Relaxed crystal structures

LuCoGa5 (P4/mmm), no spin, relaxed in r2SCAN:
{"group": "P4/mmm", "cell": {"a": 4.142, "c": 6.665}, "sites": [["Lu", "1a", 0, 0, 0], ["Co", "1b", 0, 0, 0.5], ["Ga", "1c", 0.5, 0.5, 0], ["Ga", "4i", 0, 0.5, 0.3086]]}

GdCoGa2 (Cmcm), relaxed in r2SCAN:
{"group": "Cmcm", "cell": {"a": 4.041, "b": 10.114, "c": 6.808}, "sites": [["Gd", "4c", 0, 0.4377, 0.25], ["Co", "4c", 0, 0.7122, 0.25], ["Ga", "8f", 0, 0.1576, 0.0558]]}
